Relaxed structures from a DFT study of Ga on Si's site at the coherent twin boundary on (111) in SiC (F-43m)

They can include metastable forms and reference structures, such as a clean host or a free molecule. Learned potentials proposed many of the starting structures, and made any amorphous part.

A guest at one site (C168GaSi167, charge -1), relaxed in r2SCAN:
336
Lattice="9.2414 -5.3355 0 0 10.671 0 0 0 35.2273" pbc="T T T"
C 4.62 -2.667 1.879
C 7.701 -2.668 1.879
C 3.079 0 1.879
C 6.16 0 1.88
C 1.539 2.667 1.879
C 4.621 2.668 1.879
C 7.701 2.669 1.879
C -0.001 5.335 1.879
C 3.08 5.336 1.88
C 6.161 5.336 1.879
C 1.539 8.005 1.879
C -0.001 0 1.991
Si 6.163 -3.558 2.499
Si 1.531 -0.884 2.515
Si 4.617 -0.888 2.5
Si 7.701 -0.893 2.5
Si -0.001 1.769 2.515
Si 3.077 1.777 2.499
Si 6.163 1.781 2.5
Si 1.539 4.443 2.5
Si 4.623 4.448 2.5
Si 7.709 4.452 2.515
Si -0.001 7.117 2.499
Si 3.077 7.117 2.5
C 6.161 -3.557 4.397
C 1.55 -0.895 4.414
C 4.621 -0.89 4.397
C 7.701 -0.888 4.397
C 0 1.79 4.414
C 3.079 1.778 4.397
C 6.159 1.779 4.397
C 1.539 4.448 4.397
C 4.619 4.445 4.397
C 7.691 4.441 4.414
C 0 7.115 4.397
C 3.081 7.114 4.397
Si 7.702 -4.447 5.021
Si 3.083 -1.78 5.025
Si 6.162 -1.779 5.016
Si 1.539 0.889 5.021
Si 4.619 0.889 5.016
Si 7.701 0.891 5.016
Si 0 3.56 5.025
Si 3.079 3.557 5.016
Si 6.158 3.556 5.025
Si 1.54 6.226 5.016
Si 4.621 6.224 5.016
Si 0 8.894 5.021
C 7.7 -4.446 6.916
C 3.084 -1.781 6.918
C 6.162 -1.779 6.912
C 1.541 0.89 6.916
C 4.62 0.889 6.912
C 7.701 0.89 6.912
C 0 3.562 6.918
C 3.079 3.557 6.912
C 6.157 3.555 6.918
C 1.54 6.226 6.912
C 4.621 6.224 6.912
C 0 8.892 6.916
Si 4.623 -2.669 7.541
Si 7.702 -2.667 7.54
Si 0 0 7.54
Si 3.081 -0.001 7.54
Si 6.161 0 7.538
Si 1.54 2.669 7.54
Si 4.619 2.667 7.541
Si 7.7 2.668 7.54
Si 0 5.338 7.541
Si 3.08 5.336 7.538
Si 6.16 5.335 7.54
Si 1.541 8.004 7.54
C 4.622 -2.668 9.439
C 7.701 -2.667 9.438
C 0 0 9.438
C 3.081 0 9.438
C 6.161 0 9.437
C 1.54 2.668 9.438
C 4.62 2.667 9.439
C 7.701 2.668 9.438
C 0 5.337 9.439
C 3.081 5.336 9.437
C 6.161 5.335 9.438
C 1.541 8.003 9.438
Si 7.701 -4.446 10.058
Si 3.081 -1.779 10.058
Si 6.162 -1.778 10.059
Si 1.541 0.889 10.058
Si 4.621 0.889 10.059
Si 7.701 0.89 10.059
Si 0 3.558 10.058
Si 3.08 3.557 10.059
Si 6.16 3.557 10.058
Si 1.541 6.225 10.059
Si 4.621 6.224 10.059
Si 0 8.892 10.058
C 7.702 -4.446 11.949
C 3.081 -1.779 11.95
C 6.161 -1.778 11.95
C 1.541 0.889 11.949
C 4.621 0.889 11.95
C 7.701 0.889 11.95
C 0 3.557 11.95
C 3.081 3.557 11.95
C 6.161 3.557 11.95
C 1.541 6.225 11.95
C 4.621 6.225 11.95
C 0 8.893 11.949
Si 6.161 -3.557 12.574
Si 1.541 -0.889 12.574
Si 4.621 -0.889 12.574
Si 7.702 -0.889 12.574
Si 0 1.779 12.574
Si 3.081 1.779 12.574
Si 6.161 1.779 12.574
Si 1.541 4.446 12.574
Si 4.621 4.446 12.574
Si 7.702 4.446 12.574
Si 0 7.114 12.574
Si 3.081 7.114 12.574
C 6.161 -3.557 14.464
C 1.541 -0.889 14.464
C 4.621 -0.889 14.464
C 7.702 -0.889 14.464
C 0.001 1.779 14.464
C 3.081 1.779 14.464
C 6.161 1.779 14.464
C 1.541 4.446 14.464
C 4.621 4.446 14.464
C 7.702 4.446 14.464
C 0.001 7.114 14.464
C 3.081 7.114 14.464
Si 4.621 -2.668 15.09
Si 7.702 -2.668 15.09
Si 0.001 0 15.09
Si 3.081 0 15.09
Si 6.161 0 15.09
Si 1.541 2.668 15.09
Si 4.621 2.668 15.09
Si 7.702 2.668 15.09
Si 0.001 5.336 15.09
Si 3.081 5.336 15.09
Si 6.162 5.336 15.09
Si 1.541 8.004 15.09
C 4.621 -2.667 16.978
C 7.702 -2.667 16.978
C 0.001 0 16.978
C 3.081 0 16.978
C 6.161 0 16.978
C 1.541 2.668 16.978
C 4.621 2.668 16.978
C 7.702 2.668 16.978
C 0.001 5.336 16.978
C 3.081 5.336 16.978
C 6.161 5.336 16.978
C 1.541 8.004 16.978
Si 7.702 -4.446 17.605
Si 3.081 -1.778 17.605
Si 6.161 -1.778 17.605
Si 1.541 0.89 17.605
Si 4.621 0.89 17.605
Si 7.702 0.89 17.605
Si 0.001 3.557 17.605
Si 3.081 3.557 17.605
Si 6.161 3.557 17.605
Si 1.541 6.225 17.605
Si 4.621 6.225 17.605
Si 0.001 8.893 17.605
C 7.702 -4.446 19.492
C 3.081 -1.778 19.492
C 6.161 -1.778 19.492
C 1.541 0.89 19.492
C 4.621 0.89 19.492
C 7.701 0.89 19.492
C 0 3.558 19.492
C 3.081 3.558 19.492
C 6.161 3.558 19.492
C 1.541 6.225 19.492
C 4.621 6.225 19.492
C 0 8.893 19.492
Si 6.161 -3.556 20.121
Si 1.541 -0.889 20.121
Si 4.621 -0.889 20.121
Si 7.701 -0.889 20.121
Si 0 1.779 20.121
Si 3.081 1.779 20.121
Si 6.161 1.779 20.121
Si 1.541 4.447 20.121
Si 4.621 4.447 20.121
Si 7.701 4.447 20.121
Si 0 7.115 20.121
Si 3.081 7.115 20.121
C 6.161 -3.556 22.005
C 1.54 -0.889 22.005
C 4.621 -0.889 22.005
C 7.701 -0.889 22.005
C 0 1.779 22.005
C 3.081 1.779 22.005
C 6.161 1.779 22.005
C 1.54 4.447 22.005
C 4.621 4.447 22.005
C 7.701 4.447 22.005
C 0 7.115 22.005
C 3.081 7.115 22.005
Si 4.621 -2.667 22.636
Si 7.701 -2.667 22.636
Si 0 0.001 22.636
Si 3.08 0.001 22.636
Si 6.161 0.001 22.636
Si 1.54 2.668 22.636
Si 4.621 2.668 22.636
Si 7.701 2.668 22.636
Si 0 5.336 22.636
Si 3.08 5.336 22.636
Si 6.161 5.336 22.636
Si 1.54 8.004 22.636
C 4.62 -2.667 24.518
C 7.701 -2.667 24.518
C 0 0.001 24.518
C 3.08 0.001 24.518
C 6.161 0.001 24.518
C 1.54 2.668 24.518
C 4.621 2.669 24.518
C 7.701 2.668 24.518
C 0 5.336 24.518
C 3.08 5.336 24.518
C 6.161 5.337 24.518
C 1.54 8.004 24.518
Si 7.701 -4.446 25.156
Si 3.08 -1.777 25.155
Si 6.161 -1.778 25.156
Si 1.54 0.89 25.156
Si 4.62 0.89 25.156
Si 7.701 0.89 25.156
Si 0 3.557 25.155
Si 3.08 3.558 25.156
Si 6.161 3.558 25.155
Si 1.54 6.225 25.156
Si 4.62 6.226 25.156
Si 0 8.893 25.156
C 7.701 -4.446 27.042
C 3.079 -1.777 27.04
C 6.16 -1.778 27.042
C 1.539 0.89 27.042
C 4.62 0.89 27.043
C 7.701 0.89 27.042
C -0.001 3.556 27.04
C 3.08 3.558 27.043
C 6.161 3.558 27.04
C 1.54 6.225 27.042
C 4.62 6.226 27.042
C -0.001 8.893 27.042
Si 4.618 -2.666 27.674
Si 7.701 -2.667 27.676
Si -0.001 0.001 27.677
Si 3.079 0.001 27.676
Si 6.16 0.001 27.676
Si 1.539 2.668 27.676
Si 4.622 2.67 27.674
Si 7.701 2.669 27.676
Si -0.001 5.334 27.674
Si 3.08 5.336 27.676
Si 6.161 5.336 27.676
Si 1.539 8.004 27.676
C 4.616 -2.665 29.551
C 7.7 -2.668 29.554
C -0.001 0.001 29.556
C 3.079 0.001 29.554
C 6.16 0.001 29.556
C 1.54 2.667 29.554
C 4.624 2.671 29.551
C 7.701 2.669 29.554
C -0.001 5.331 29.551
C 3.08 5.336 29.556
C 6.161 5.337 29.554
C 1.538 8.004 29.554
Si 6.155 -3.553 30.186
Si 1.538 -0.888 30.195
Si 4.618 -0.887 30.191
Si 7.7 -0.891 30.191
Si -0.001 1.778 30.195
Si 3.085 1.782 30.186
Si 6.162 1.78 30.191
Si 1.539 4.444 30.191
Si 4.622 4.448 30.191
Si 7.701 4.448 30.195
Si -0.001 7.109 30.186
Si 3.077 7.116 30.191
C 6.149 -3.55 32.056
C 1.538 -0.888 32.073
C 4.617 -0.886 32.071
C 7.699 -0.893 32.071
C -0.001 1.777 32.073
C 3.09 1.785 32.056
C 6.164 1.78 32.071
C 1.54 4.443 32.071
C 4.623 4.45 32.071
C 7.702 4.448 32.073
C -0.001 7.102 32.056
C 3.076 7.116 32.071
Si 7.687 -4.438 32.71
Si 3.074 -1.775 32.707
Si 6.155 -1.778 32.705
Si 1.553 0.897 32.71
Si 4.622 0.894 32.705
Si 7.703 0.885 32.705
Si -0.001 3.551 32.707
Si 3.085 3.558 32.705
Si 6.165 3.561 32.707
Si 1.537 6.221 32.705
Si 4.617 6.23 32.705
Si -0.001 8.878 32.71
C 7.611 -4.394 34.552
C 3.075 -1.775 34.59
C 6.148 -1.766 34.589
C 1.629 0.941 34.552
C 4.637 0.894 34.589
C 7.696 0.873 34.589
C -0.001 3.552 34.59
C 3.092 3.57 34.589
C 6.165 3.56 34.59
C 1.544 6.208 34.589
C 4.603 6.23 34.59
C -0.001 8.79 34.552
Ga 9.24 -5.335 35.217
Si 4.613 -2.663 35.213
Si 7.686 -2.672 35.206
Si 3.083 0.015 35.206
Si 6.16 0 35.213
Si 1.554 2.664 35.206
Si 4.627 2.672 35.213
Si 7.711 2.658 35.207
Si -0.001 5.328 35.213
Si 3.08 5.336 35.213
Si 6.157 5.35 35.206
Si 1.529 7.993 35.206
